Relaxed point defects in GaSe (P63/mmc)

Each is one defect in a periodic cell, named by the atoms that it adds and removes. Nearby atoms may have rearranged, and its site needn't be the most stable one. Unless it was free, the lattice is the bulk crystal's, which may come from another functional.

One Ga vacancy (Ga27Se28, charge +1, atomic moments summing to 1.3 μB), relaxed in r2SCAN+rVV10:
55
Lattice="7.5076 6.5018 0 -1.8769 9.7527 0 0 0 16.1147" pbc="T T T"
Se 5.537 7.64 1.541
Se 3.657 4.321 1.59
Se -0.082 4.367 1.576
Se 1.741 7.752 1.589
Se 3.566 10.932 1.59
Se 5.632 14.209 1.586
Ga 1.762 5.5 2.647
Ga 5.562 11.964 2.633
Se 1.273 1.459 2.667
Ga 5.556 5.496 2.65
Ga 3.712 8.717 2.673
Ga -0.101 8.717 2.927
Ga 1.809 12.029 2.948
Ga 0.399 1.977 4.983
Ga 5.719 5.344 5.083
Ga 2.01 5.426 5.077
Ga 3.847 8.676 5.101
Ga 5.691 11.863 5.07
Ga 0.132 8.591 5.358
Ga 2.041 11.901 5.363
Se 0.146 4.179 6.043
Se 5.886 7.592 6.045
Se 5.694 13.988 6.329
Se 3.863 4.385 6.354
Se 2.068 7.505 6.367
Se 3.94 10.765 6.389
Se 0.174 10.769 6.497
Se -0.026 2.162 9.742
Se 1.854 5.402 9.765
Se 5.617 5.412 9.752
Se -0.028 8.651 9.757
Se 3.734 8.651 9.758
Se 1.867 11.91 9.761
Se 5.612 11.903 9.762
Ga -0.011 4.316 10.924
Ga 3.752 4.327 10.915
Ga 1.862 7.572 10.915
Ga 5.627 7.573 10.916
Ga -0.018 10.828 10.893
Ga 3.746 10.813 10.92
Ga 5.614 14.068 10.921
Ga -0.03 10.838 13.324
Ga -0.016 4.315 13.361
Ga 3.734 4.325 13.354
Ga 1.859 7.585 13.358
Ga 5.625 7.577 13.354
Ga 3.73 10.822 13.363
Ga 5.607 14.076 13.361
Se -0.019 2.153 14.52
Se 1.849 5.416 14.508
Se 5.599 5.414 14.513
Se -0.029 8.677 14.496
Se 3.737 8.652 14.514
Se 1.834 11.908 14.498
Se 5.606 11.905 14.512

One Ga vacancy (Ga27Se28, charge +3), loosely relaxed in r2SCAN+rVV10:
55
Lattice="7.5076 6.5018 0 -1.8769 9.7527 0 0 0 16.1147" pbc="T T T"
Se 5.501 7.578 1.421
Se 3.613 4.266 1.528
Se -0.079 4.269 1.579
Se 3.552 10.906 1.593
Se 5.589 14.161 1.571
Se 1.714 7.733 1.681
Ga 1.735 5.435 2.602
Ga 5.483 5.478 2.565
Ga 3.752 8.683 2.618
Ga 5.567 11.898 2.597
Se 1.183 1.491 2.707
Ga -0.196 8.762 2.844
Ga 1.77 12.019 2.925
Ga 0.354 2.004 5.04
Ga 2.013 5.398 5.044
Ga 5.665 5.39 4.995
Ga 5.708 11.858 5.041
Ga 3.897 8.693 5.057
Ga 2.032 11.924 5.341
Ga 0.132 8.678 5.354
Se 0.144 4.218 6.061
Se 5.865 7.58 6.07
Se 2.053 7.532 6.235
Se 5.689 14.035 6.189
Se 3.869 4.402 6.335
Se 3.936 10.78 6.339
Se 0.178 10.801 6.516
Se -0.006 2.166 9.786
Se 1.868 5.414 9.811
Se 5.639 5.41 9.791
Se -0.012 8.655 9.817
Se 3.753 8.657 9.792
Se 1.882 11.91 9.831
Se 5.626 11.911 9.808
Ga 0.004 4.319 10.948
Ga 3.768 4.34 10.927
Ga 1.889 7.581 10.939
Ga 5.643 7.575 10.928
Ga -0.01 10.831 10.931
Ga 3.771 10.809 10.945
Ga 5.628 14.07 10.955
Ga -0.001 4.318 13.39
Ga 3.754 4.333 13.378
Ga 1.871 7.588 13.392
Ga 5.644 7.584 13.373
Ga -0.013 10.834 13.373
Ga 3.758 10.822 13.405
Ga 5.632 14.072 13.402
Se -0.008 2.156 14.533
Se 1.87 5.416 14.514
Se 5.616 5.424 14.511
Se 3.756 8.647 14.527
Se -0.008 8.677 14.526
Se 1.859 11.919 14.498
Se 5.625 11.907 14.538

One Ga vacancy (Ga27Se28, charge -1), relaxed in r2SCAN+rVV10:
55
Lattice="7.5076 6.5018 0 -1.8769 9.7527 0 0 0 16.1147" pbc="T T T"
Se 3.779 4.35 1.602
Se 1.895 7.59 1.552
Se 3.748 10.822 1.589
Se 5.658 14.083 1.59
Se 0.017 4.134 2.067
Se 5.818 7.71 2.069
Se -0.157 10.936 2.061
Ga 5.647 5.379 2.81
Ga 1.919 5.472 2.806
Ga 0.028 8.617 2.807
Ga 3.702 8.68 2.811
Ga 1.925 11.944 2.811
Ga 5.583 11.945 2.807
Ga -0.014 2.191 4.012
Ga 5.646 5.377 5.234
Ga 1.917 5.471 5.236
Ga 0.034 8.618 5.241
Ga 3.705 8.679 5.232
Ga 1.927 11.945 5.236
Ga 5.587 11.941 5.236
Se 0.02 4.124 5.968
Se 5.822 7.709 5.966
Se -0.153 10.935 5.985
Se 3.776 4.352 6.443
Se 5.66 14.08 6.449
Se 1.901 7.587 6.493
Se 3.75 10.82 6.454
Se -0.015 2.168 9.667
Se 1.859 5.412 9.703
Se 5.62 5.424 9.701
Se -0.017 8.676 9.703
Se 3.743 8.663 9.703
Se 1.856 11.917 9.701
Se 5.621 11.912 9.701
Ga -0.004 4.317 10.865
Ga 3.753 4.333 10.864
Ga 1.868 7.584 10.865
Ga 5.639 7.593 10.863
Ga -0.021 10.845 10.863
Ga 3.746 10.833 10.863
Ga 5.625 14.082 10.864
Ga -0.003 4.311 13.301
Ga 3.755 4.333 13.302
Ga 1.868 7.589 13.301
Ga 5.639 7.594 13.3
Ga -0.023 10.846 13.3
Ga 3.746 10.832 13.301
Ga 5.622 14.082 13.301
Se -0.016 2.163 14.501
Se 1.859 5.414 14.456
Se 5.619 5.428 14.465
Se -0.02 8.677 14.46
Se 3.746 8.664 14.463
Se 1.856 11.915 14.463
Se 5.623 11.911 14.461

One Ga vacancy (Ga27Se28, charge -3), relaxed in r2SCAN+rVV10:
55
Lattice="7.5076 6.5018 0 -1.8769 9.7527 0 0 0 16.1147" pbc="T T T"
Se 0.053 4.26 1.745
Se 3.785 4.298 1.676
Se 1.91 7.575 1.651
Se 3.836 10.828 1.683
Se 0.031 10.852 1.696
Se 5.666 14.107 1.689
Se 5.715 7.613 1.762
Ga 1.863 5.397 2.804
Ga 5.629 5.464 2.81
Ga 3.812 8.623 2.806
Ga 0.051 8.732 2.802
Ga 1.885 11.856 2.809
Ga 5.742 11.906 2.809
Ga 0.036 2.138 4.205
Ga 5.626 5.451 5.25
Ga 5.722 11.917 5.248
Ga 1.867 5.401 5.254
Ga 3.802 8.626 5.254
Ga 0.051 8.708 5.254
Ga 1.894 11.864 5.254
Se 0.041 4.28 6.335
Se 5.703 7.605 6.323
Se 3.782 4.303 6.403
Se 1.912 7.571 6.428
Se 0.041 10.835 6.375
Se 3.831 10.825 6.395
Se 5.661 14.106 6.392
Se -0.043 2.18 9.717
Se 1.821 5.429 9.72
Se 5.588 5.436 9.717
Se -0.043 8.683 9.724
Se 3.716 8.68 9.729
Se 1.827 11.934 9.726
Se 5.586 11.931 9.722
Ga -0.04 4.342 10.897
Ga 3.717 4.355 10.894
Ga 1.843 7.595 10.895
Ga 5.604 7.598 10.897
Ga -0.039 10.848 10.897
Ga 3.716 10.851 10.895
Ga 5.594 14.099 10.895
Ga -0.038 4.342 13.344
Ga 3.716 4.353 13.339
Ga 1.844 7.595 13.34
Ga 5.604 7.599 13.343
Ga -0.039 10.851 13.345
Ga 3.716 10.85 13.338
Ga 5.593 14.1 13.34
Se -0.045 2.18 14.522
Se 1.825 5.429 14.515
Se 5.585 5.436 14.515
Se -0.043 8.683 14.509
Se 3.715 8.681 14.507
Se 1.831 11.935 14.509
Se 5.584 11.931 14.51

One Ga vacancy (Ga27Se28, charge -2, atomic moments summing to 0.7 μB), relaxed in r2SCAN+rVV10:
55
Lattice="7.5076 6.5018 0 -1.8769 9.7527 0 0 0 16.1147" pbc="T T T"
Se 3.8 4.315 1.644
Se 1.922 7.575 1.593
Se 3.815 10.815 1.636
Se 5.679 14.089 1.64
Se -0.055 10.888 1.928
Se 0.056 4.185 1.964
Se 5.794 7.662 1.977
Ga 1.919 5.441 2.816
Ga 5.655 5.403 2.823
Ga 3.762 8.648 2.82
Ga 0.064 8.651 2.812
Ga 1.935 11.891 2.818
Ga 5.673 11.929 2.82
Ga 0.017 2.175 4.145
Ga 1.923 5.44 5.255
Ga 5.648 5.395 5.253
Ga 0.064 8.633 5.255
Ga 3.751 8.651 5.254
Ga 1.934 11.903 5.25
Ga 5.658 11.936 5.253
Se 0.049 4.197 6.138
Se 5.776 7.653 6.135
Se -0.057 10.88 6.15
Se 3.794 4.318 6.447
Se 3.804 10.818 6.443
Se 5.674 14.092 6.444
Se 1.921 7.57 6.493
Se -0.043 2.179 9.705
Se 1.82 5.426 9.728
Se 5.586 5.436 9.725
Se -0.046 8.686 9.729
Se 3.717 8.679 9.736
Se 1.825 11.933 9.73
Se 5.587 11.932 9.726
Ga -0.043 4.334 10.895
Ga 3.714 4.352 10.893
Ga 1.84 7.596 10.894
Ga 5.61 7.601 10.896
Ga -0.045 10.852 10.897
Ga 3.717 10.852 10.894
Ga 5.593 14.1 10.894
Ga -0.041 4.334 13.335
Ga 3.712 4.349 13.335
Ga 1.842 7.597 13.333
Ga 5.609 7.602 13.334
Ga 3.718 10.849 13.334
Ga -0.045 10.856 13.337
Ga 5.593 14.099 13.334
Se -0.045 2.18 14.527
Se 1.821 5.428 14.5
Se 5.583 5.435 14.5
Se -0.044 8.687 14.497
Se 3.716 8.679 14.496
Se 1.829 11.931 14.501
Se 5.587 11.93 14.501

One Se vacancy (Ga28Se27, charge +2), relaxed in r2SCAN+rVV10:
55
Lattice="7.5076 6.5018 0 -1.8769 9.7527 0 0 0 16.1147" pbc="T T T"
Se 0.033 4.332 1.626
Se 3.789 4.326 1.635
Se 1.907 7.577 1.632
Se 5.663 7.579 1.629
Se 0.032 10.827 1.626
Se 3.786 10.827 1.632
Se 5.663 14.081 1.63
Ga 0.026 2.165 2.783
Ga 1.903 5.411 2.793
Ga 5.657 5.413 2.794
Ga 0.022 8.663 2.792
Ga 3.775 8.661 2.793
Ga 1.899 11.909 2.792
Ga 5.654 11.914 2.791
Ga 0.026 2.165 5.215
Ga 1.9 5.405 5.229
Ga 5.66 5.416 5.231
Ga 0.021 8.666 5.229
Ga 3.777 8.661 5.231
Ga 1.895 11.909 5.229
Ga 5.654 11.91 5.229
Se 0.031 4.321 6.392
Se 3.79 4.325 6.389
Se 1.906 7.575 6.387
Se 5.673 7.585 6.389
Se 0.024 10.832 6.393
Se 3.784 10.829 6.392
Se 5.665 14.078 6.393
Se 1.822 5.378 9.639
Se 5.592 5.432 9.645
Se -0.055 8.712 9.633
Se 3.751 8.662 9.643
Se 1.862 11.935 9.644
Se 5.624 11.917 9.641
Ga 1.843 7.583 10.82
Ga 3.709 4.32 10.871
Ga 3.775 10.832 10.864
Ga 5.593 14.13 10.865
Ga -0.035 4.726 11.012
Ga 5.285 7.39 11.004
Ga 0.327 10.666 10.996
Ga 3.728 4.338 13.317
Ga 1.857 7.589 13.292
Ga 3.739 10.841 13.311
Ga 5.596 14.092 13.312
Ga -0.019 4.353 13.434
Ga 5.598 7.586 13.427
Ga -0.015 10.837 13.422
Se -0.031 2.172 14.498
Se 1.87 5.445 14.493
Se 5.596 5.408 14.495
Se -0.031 8.646 14.475
Se 3.7 8.686 14.484
Se 1.866 11.932 14.487
Se 5.582 11.937 14.495

One Se vacancy (Ga28Se27, charge -2), loosely relaxed in r2SCAN+rVV10:
55
Lattice="7.5076 6.5018 0 -1.8769 9.7527 0 0 0 16.1147" pbc="T T T"
Se 0.025 4.336 1.662
Se 3.787 4.324 1.662
Se 1.906 7.575 1.666
Se 5.653 7.573 1.657
Se 0.031 10.819 1.665
Se 3.78 10.821 1.667
Se 5.656 14.079 1.664
Ga 0.017 2.161 2.809
Ga 1.901 5.405 2.831
Ga 5.65 5.411 2.835
Ga 0.018 8.654 2.834
Ga 3.772 8.657 2.839
Ga 1.895 11.911 2.833
Ga 5.643 11.913 2.833
Ga 0.013 2.159 5.244
Ga 1.898 5.403 5.271
Ga 5.647 5.411 5.276
Ga 0.014 8.651 5.272
Ga 3.769 8.657 5.279
Ga 1.886 11.912 5.273
Ga 5.637 11.908 5.271
Se 0.02 4.316 6.427
Se 3.782 4.323 6.446
Se 1.901 7.568 6.441
Se 5.668 7.584 6.437
Se 0.01 10.826 6.429
Se 3.77 10.824 6.442
Se 5.652 14.074 6.437
Se 0.013 8.583 9.697
Se 1.64 11.925 9.723
Se 5.462 11.947 9.694
Se 1.678 5.236 9.771
Se 5.622 5.596 9.767
Se 3.817 8.571 9.815
Ga -0.362 4.021 10.841
Ga 3.729 4.359 10.821
Ga 1.856 7.457 10.834
Ga 6.399 8.067 10.802
Ga -0.455 10.785 10.801
Ga 3.563 10.795 10.782
Ga 5.57 14.114 10.813
Ga 5.812 7.687 13.172
Ga 3.726 10.868 13.232
Ga -0.006 4.362 13.281
Ga 3.773 4.356 13.272
Ga 1.879 7.557 13.266
Ga 0.04 10.876 13.257
Ga 5.657 14.102 13.256
Se 3.793 8.668 14.338
Se 5.654 5.499 14.375
Se 1.903 5.43 14.488
Se 0.017 8.655 14.466
Se 5.578 11.948 14.456
Se 1.921 11.962 14.496
Se 0.067 2.226 14.576

One interstitial Ga atom (Ga29Se28, charge -1), loosely relaxed in r2SCAN+rVV10:
57
Lattice="7.5076 6.5018 0 -1.8769 9.7527 0 0 0 16.1147" pbc="T T T"
Se 3.731 4.223 1.545
Se 0.111 4.27 1.627
Se 5.738 7.593 1.562
Se 3.861 10.791 1.64
Se 5.817 13.967 1.566
Se 1.964 7.521 1.684
Se 0.113 10.761 1.682
Ga 5.703 5.302 2.559
Ga 3.846 8.571 2.812
Ga 5.756 11.826 2.801
Ga 1.985 11.866 2.804
Ga 0.103 2.08 2.851
Ga 1.973 5.376 2.891
Ga 0.056 8.626 2.88
Ga 5.214 15.826 4.509
Ga 4.305 5.965 4.557
Ga 3.84 8.722 5.239
Ga 1.965 11.941 5.242
Ga 0.132 2.257 5.281
Ga 0.212 8.59 5.332
Ga 5.687 11.956 5.255
Ga 1.753 5.27 5.361
Se 5.727 7.495 6.295
Se 3.757 4.304 6.411
Se 0.133 10.829 6.413
Se 3.832 10.875 6.443
Se 5.728 14.115 6.372
Se 2.062 7.524 6.476
Se -0.097 4.329 6.624
Se -0.027 2.201 9.704
Se 1.852 5.46 9.708
Se 5.6 5.463 9.692
Se -0.031 8.708 9.694
Se 3.735 8.708 9.704
Se 1.85 11.965 9.701
Se 5.599 11.971 9.721
Ga -0.018 4.373 10.866
Ga 3.741 4.377 10.866
Ga 1.856 7.631 10.862
Ga 5.616 7.619 10.871
Ga -0.014 10.87 10.861
Ga 3.728 10.873 10.867
Ga 5.604 14.141 10.869
Ga -0.017 4.374 13.301
Ga 3.732 4.371 13.302
Ga 1.858 7.625 13.297
Ga 5.617 7.625 13.307
Ga -0.016 10.872 13.295
Ga 3.734 10.869 13.3
Ga 5.614 14.131 13.304
Se -0.019 2.206 14.463
Se 1.85 5.461 14.462
Se 5.602 5.455 14.469
Se -0.024 8.712 14.465
Se 3.726 8.705 14.465
Se 1.851 11.955 14.46
Se 5.602 11.96 14.457

One interstitial Se atom (Ga28Se29, charge +2), relaxed in r2SCAN+rVV10:
57
Lattice="7.5076 6.5018 0 -1.8769 9.7527 0 0 0 16.1147" pbc="T T T"
Se 0.228 10.905 1.01
Se 5.444 7.448 1.437
Se 5.493 14.01 1.542
Se -0.046 4.316 1.616
Se 3.686 4.291 1.615
Se 3.726 10.839 1.645
Se 1.868 7.555 1.766
Ga 0.038 1.944 1.981
Ga -0.129 8.823 2.131
Ga 1.84 5.317 2.823
Ga 5.542 5.389 2.81
Ga 3.804 8.7 2.811
Ga 1.76 11.869 2.769
Ga 5.586 11.884 2.815
Se 0.567 0.518 4.024
Ga 1.83 5.311 5.226
Ga 5.543 5.388 5.246
Ga 3.802 8.696 5.241
Ga 5.589 11.879 5.235
Ga 1.765 11.861 5.272
Ga -0.125 8.815 5.928
Ga 0.042 1.938 6.07
Se 1.87 7.548 6.291
Se -0.05 4.309 6.441
Se 3.681 4.285 6.424
Se 3.73 10.833 6.406
Se 5.497 14.002 6.509
Se 5.446 7.45 6.617
Se 0.234 10.901 7.038
Se 0.001 2.197 9.734
Se 1.89 5.443 9.667
Se 5.644 5.442 9.707
Se 0.007 8.666 9.739
Se 3.755 8.694 9.688
Se 5.65 11.931 9.689
Se 1.914 11.963 9.783
Ga 0.035 4.383 10.864
Ga 3.763 4.402 10.874
Ga 1.916 7.585 10.865
Ga 5.627 7.605 10.868
Ga 3.807 10.84 10.872
Ga 0.021 10.851 10.872
Ga 5.629 14.083 10.869
Ga 0.033 4.383 13.302
Ga 3.766 4.401 13.291
Ga 1.911 7.587 13.3
Ga 5.627 7.604 13.301
Ga 3.804 10.841 13.291
Ga 0.026 10.852 13.292
Ga 5.631 14.085 13.296
Se 0.004 2.195 14.427
Se 0.005 8.669 14.427
Se 1.916 11.965 14.386
Se 1.89 5.443 14.494
Se 5.645 5.44 14.459
Se 3.752 8.694 14.474
Se 5.647 11.932 14.474

One interstitial Se atom (Ga28Se29, charge -2), relaxed in r2SCAN+rVV10:
57
Lattice="7.5076 6.5018 0 -1.8769 9.7527 0 0 0 16.1147" pbc="T T T"
Se 7.506 6.504 -0.001
Se -0.005 4.343 1.786
Se 3.758 4.335 1.786
Se 1.878 7.61 1.773
Se 5.581 7.635 1.804
Se 3.774 10.844 1.8
Se 0.064 10.876 1.817
Se 5.618 14.022 1.802
Ga 0.002 2.18 2.917
Ga 1.871 5.434 2.906
Ga 5.619 5.433 2.906
Ga -0.019 8.667 2.898
Ga 3.726 8.704 3.014
Ga 1.927 11.915 3.013
Ga 5.609 11.901 3.025
Ga -0.001 2.181 5.334
Ga 1.87 5.439 5.335
Ga 5.615 5.443 5.326
Ga -0.016 8.679 5.323
Ga 3.681 8.739 5.424
Ga 5.603 11.846 5.433
Ga 1.954 11.959 5.417
Se 0.048 4.322 6.538
Se 3.755 4.397 6.529
Se 1.827 7.582 6.536
Se 5.631 7.609 6.495
Se 0.011 10.846 6.487
Se 5.617 14.104 6.487
Se 3.744 10.847 6.687
Se 1.885 5.41 9.424
Se 0.011 2.156 9.623
Se 5.616 5.412 9.628
Se -0.001 8.648 9.617
Se 3.801 8.674 9.577
Se 1.872 11.861 9.584
Se 5.582 11.935 9.576
Ga 3.673 4.3 10.695
Ga 0.028 4.411 10.681
Ga 1.948 7.516 10.689
Ga 5.646 7.581 10.79
Ga 0.012 10.814 10.784
Ga 3.759 10.818 10.777
Ga 5.631 14.077 10.778
Ga 3.702 4.341 13.1
Ga 0.018 4.355 13.088
Ga 1.901 7.555 13.098
Ga 5.646 7.592 13.214
Ga 0.011 10.825 13.205
Ga 3.758 10.823 13.207
Ga 5.625 14.075 13.196
Se 0.011 2.234 14.309
Se 1.855 5.414 14.309
Se 5.565 5.382 14.295
Se 0.044 8.623 14.308
Se 3.75 8.648 14.34
Se 1.871 11.923 14.327
Se 5.633 11.914 14.329

One interstitial Se atom (Ga28Se29, charge -4), loosely relaxed in r2SCAN+rVV10:
57
Lattice="7.5076 6.5018 0 -1.8769 9.7527 0 0 0 16.1147" pbc="T T T"
Se 0.301 4.407 1.808
Se 5.779 7.561 1.769
Se 1.952 7.736 1.825
Se -0.094 10.765 1.843
Se 5.737 13.993 1.803
Se 3.855 4.714 1.953
Se 4.232 10.611 1.987
Ga 2.088 11.963 2.308
Ga 0.045 2.248 2.95
Ga 5.852 5.468 3
Ga 0.013 8.663 2.99
Ga 5.94 11.88 3.042
Ga 1.993 5.645 3.083
Ga 3.947 8.508 3.056
Ga 2.025 11.954 4.878
Ga 0.073 2.234 5.369
Ga 5.813 5.475 5.401
Ga 3.875 8.594 5.446
Ga 0.094 8.671 5.403
Ga 5.825 11.96 5.44
Ga 1.936 5.505 5.469
Se 3.895 4.297 6.35
Se 0.195 10.935 6.336
Se 3.827 10.884 6.347
Se 0.131 4.328 6.649
Se 5.792 7.604 6.62
Se 5.765 14.118 6.63
Se 1.962 7.643 6.662
Se -0.113 2.257 9.644
Se 5.597 5.508 9.599
Se 1.964 11.977 9.575
Se 5.614 12.014 9.617
Se 1.793 5.42 9.666
Se -0.032 8.681 9.696
Se 3.672 8.662 9.662
Ga 3.761 4.404 10.729
Ga -0.114 4.369 10.838
Ga 1.809 7.597 10.831
Ga 3.826 10.846 10.784
Ga 5.645 7.595 10.886
Ga 0.128 11.021 10.944
Ga 5.548 14.243 10.925
Ga -1.38 10.082 12.568
Ga 3.632 4.287 13.128
Ga 3.664 10.781 13.213
Ga -0.189 4.242 13.285
Ga 1.661 7.517 13.255
Ga 5.354 7.545 13.311
Se 1.437 11.665 13.327
Ga 5.397 13.876 13.333
Se -0.213 2.061 14.392
Se 1.757 5.304 14.364
Se -0.233 8.58 14.354
Se 5.389 5.328 14.452
Se 3.455 8.648 14.455
Se 5.464 11.752 14.567
Se 2.354 12.069 16.075

One interstitial Se atom (Ga28Se29, charge +1, atomic moments summing to 0.7 μB), relaxed in r2SCAN+rVV10:
57
Lattice="7.5076 6.5018 0 -1.8769 9.7527 0 0 0 16.1147" pbc="T T T"
Se 0.221 10.941 0.969
Se 5.446 7.456 1.481
Se 5.47 13.989 1.473
Se -0.049 4.326 1.627
Se 3.681 4.296 1.664
Se 1.873 7.552 1.687
Se 3.721 10.832 1.685
Ga 0.065 1.939 2.082
Ga -0.14 8.837 2.108
Ga 1.82 5.362 2.82
Ga 5.582 5.371 2.807
Ga 3.76 8.672 2.812
Ga 1.724 11.849 2.77
Ga 5.591 11.916 2.811
Se -1.163 10.163 4.023
Ga 1.819 5.362 5.23
Ga 5.585 5.372 5.247
Ga 3.756 8.672 5.239
Ga 5.591 11.912 5.24
Ga 1.727 11.843 5.277
Ga -0.139 8.835 5.936
Ga 0.068 1.935 5.969
Se -0.049 4.321 6.423
Se 3.681 4.292 6.38
Se 1.873 7.55 6.367
Se 3.723 10.83 6.37
Se 5.446 7.46 6.569
Se 5.473 13.985 6.576
Se 0.224 10.937 7.079
Se -0.005 2.199 9.742
Se 1.89 5.439 9.67
Se 5.641 5.446 9.71
Se 3.754 8.693 9.686
Se 5.653 11.924 9.695
Se 0.005 8.667 9.758
Se 1.923 11.961 9.79
Ga 0.036 4.38 10.869
Ga 3.765 4.401 10.875
Ga 1.919 7.582 10.867
Ga 5.623 7.608 10.87
Ga 3.811 10.835 10.877
Ga 0.02 10.859 10.875
Ga 5.622 14.078 10.871
Ga 0.034 4.382 13.299
Ga 3.771 4.403 13.29
Ga 1.915 7.582 13.299
Ga 5.624 7.603 13.298
Ga 3.809 10.836 13.288
Ga 0.027 10.858 13.291
Ga 5.62 14.081 13.294
Se -0.001 2.196 14.418
Se 0.002 8.667 14.41
Se 1.925 11.966 14.379
Se 1.893 5.437 14.493
Se 5.644 5.444 14.464
Se 3.753 8.691 14.475
Se 5.648 11.928 14.47

One interstitial Se atom (Ga28Se29, charge +3, atomic moments summing to 0.7 μB), relaxed in r2SCAN+rVV10:
57
Lattice="7.5076 6.5018 0 -1.8769 9.7527 0 0 0 16.1147" pbc="T T T"
Se -1.87 9.72 0.006
Se 0.254 4.383 1.631
Se 2.064 7.674 1.633
Se 4.015 4.467 1.66
Se 3.976 10.952 1.653
Se 5.929 7.666 1.787
Se 0.324 10.979 1.801
Se 5.879 14.281 1.807
Ga 2.099 5.508 2.823
Ga 3.862 8.801 2.802
Ga 5.891 11.888 2.809
Ga 0.308 2.303 2.94
Ga 0.315 8.816 2.941
Ga 2.179 12.106 2.894
Ga 5.78 5.502 2.973
Ga 2.076 5.509 5.261
Ga 3.982 8.719 5.264
Ga 2.074 12.036 5.329
Ga 5.855 12.046 5.273
Ga 0.216 2.272 5.356
Ga 5.807 5.498 5.386
Ga 0.229 8.768 5.354
Se 0.205 4.46 6.442
Se 2.122 7.661 6.436
Se 3.987 10.909 6.357
Se 3.922 4.425 6.488
Se 5.838 7.685 6.461
Se 0.223 10.933 6.482
Se 5.849 14.166 6.452
Se 5.405 5.328 9.631
Se 1.701 11.835 9.632
Se -0.223 2.097 9.658
Se -0.21 8.576 9.654
Se 3.507 8.595 9.681
Se 5.421 11.796 9.661
Se 1.641 5.35 9.755
Ga -0.187 10.763 10.731
Ga 5.411 13.981 10.75
Ga -0.229 4.217 10.839
Ga 3.555 4.228 10.782
Ga 1.644 7.538 10.849
Ga 5.404 7.492 10.763
Ga 3.553 10.75 10.849
Ga -0.167 10.769 13.145
Ga 3.45 4.154 13.221
Ga 5.331 7.459 13.177
Ga 5.318 13.943 13.165
Ga -0.264 4.355 13.302
Ga 1.771 7.451 13.312
Ga 3.53 10.747 13.288
Se -0.247 1.989 14.326
Se 5.31 5.284 14.3
Se -0.305 8.589 14.313
Se 1.614 11.79 14.448
Se 1.651 5.302 14.458
Se 3.566 8.584 14.479
Se 5.374 11.87 14.48

One interstitial Se atom (Ga28Se29, charge -1, atomic moments summing to 0.6 μB), relaxed in r2SCAN+rVV10:
57
Lattice="7.5076 6.5018 0 -1.8769 9.7527 0 0 0 16.1147" pbc="T T T"
Se 7.506 6.504 -0.001
Se 1.966 7.472 1.732
Se 0.109 4.203 1.755
Se 3.868 4.208 1.757
Se 5.713 7.483 1.826
Se 0.209 10.745 1.845
Se 3.895 10.726 1.769
Se 5.733 13.868 1.826
Ga 0.139 2.057 2.915
Ga 1.979 5.3 2.885
Ga 5.725 5.269 2.919
Ga 0.091 8.531 2.907
Ga 3.785 8.583 2.951
Ga 5.741 11.745 3.006
Ga 2.066 11.809 3
Ga 0.104 2.079 5.334
Ga 1.973 5.32 5.32
Ga 5.709 5.313 5.337
Ga 0.083 8.565 5.324
Ga 3.795 8.604 5.374
Ga 5.71 11.767 5.414
Ga 2.03 11.853 5.406
Se 0.137 4.227 6.521
Se 3.844 4.275 6.536
Se 1.943 7.474 6.505
Se 5.727 7.498 6.466
Se 0.108 10.735 6.482
Se 5.721 13.995 6.495
Se 3.847 10.724 6.615
Se 1.781 5.533 9.498
Se -0.091 2.262 9.617
Se 5.52 5.522 9.632
Se -0.097 8.759 9.645
Se 3.685 8.784 9.608
Se 1.783 11.981 9.575
Se 5.491 12.031 9.592
Ga 3.597 4.404 10.706
Ga -0.082 4.49 10.698
Ga 1.834 7.654 10.739
Ga 5.547 7.693 10.788
Ga -0.08 10.943 10.775
Ga 3.655 10.939 10.793
Ga 5.526 14.179 10.778
Ga 3.562 4.45 13.112
Ga -0.112 4.513 13.106
Ga 1.843 7.675 13.162
Ga 5.537 7.726 13.204
Ga -0.097 10.99 13.194
Ga 3.651 10.956 13.228
Ga 5.488 14.2 13.197
Se -0.106 2.39 14.287
Se 1.734 5.533 14.344
Se 5.419 5.512 14.268
Se -0.086 8.775 14.286
Se 3.663 8.785 14.381
Se 1.761 12.05 14.354
Se 5.52 12.054 14.358

One interstitial Se atom (Ga28Se29, charge -3, atomic moments summing to 0.6 μB), loosely relaxed in r2SCAN+rVV10:
57
Lattice="7.5076 6.5018 0 -1.8769 9.7527 0 0 0 16.1147" pbc="T T T"
Se 2.563 11.609 0.028
Se 5.665 7.578 1.747
Se 0.197 4.398 1.763
Se 3.794 4.609 1.796
Se 1.903 7.72 1.786
Se -0.199 10.814 1.804
Se 5.694 14.024 1.762
Se 4.135 10.711 2.134
Ga 1.912 11.955 2.447
Ga 5.748 5.437 2.932
Ga -0.026 8.695 2.944
Ga -0.072 2.253 2.951
Ga 1.952 5.572 2.983
Ga 3.853 8.512 3.053
Ga 5.93 11.955 3.063
Ga 1.926 11.995 4.978
Ga 0.012 2.245 5.362
Ga 1.919 5.507 5.389
Ga 5.726 5.48 5.351
Ga 3.83 8.632 5.434
Ga 0.031 8.701 5.367
Ga 5.785 11.998 5.442
Se 3.779 10.915 6.343
Se 3.837 4.346 6.394
Se 0.121 10.933 6.369
Se 0.111 4.36 6.599
Se 1.896 7.649 6.59
Se 5.729 7.606 6.59
Se 5.692 14.169 6.598
Se 1.998 11.988 9.544
Se -0.042 2.198 9.617
Se 1.839 5.424 9.646
Se 5.643 11.966 9.64
Se 5.65 5.472 9.654
Se 3.735 8.622 9.664
Se -0.012 8.679 9.671
Ga 3.77 4.377 10.743
Ga 3.806 10.814 10.742
Ga -0.032 4.322 10.805
Ga 1.846 7.6 10.817
Ga 5.739 7.56 10.918
Ga 0.124 10.995 10.862
Ga 5.629 14.18 10.904
Ga -1.213 10.164 12.696
Ga 3.674 4.326 13.149
Ga -0.099 4.22 13.248
Ga 3.678 10.776 13.167
Ga 1.709 7.542 13.25
Ga 5.474 7.561 13.328
Ga 5.518 13.958 13.319
Se 1.554 11.781 13.8
Se 1.791 5.333 14.366
Se 5.481 5.337 14.442
Se -0.134 8.592 14.444
Se 3.545 8.646 14.415
Se 5.522 11.775 14.449
Se -0.135 2.112 14.476
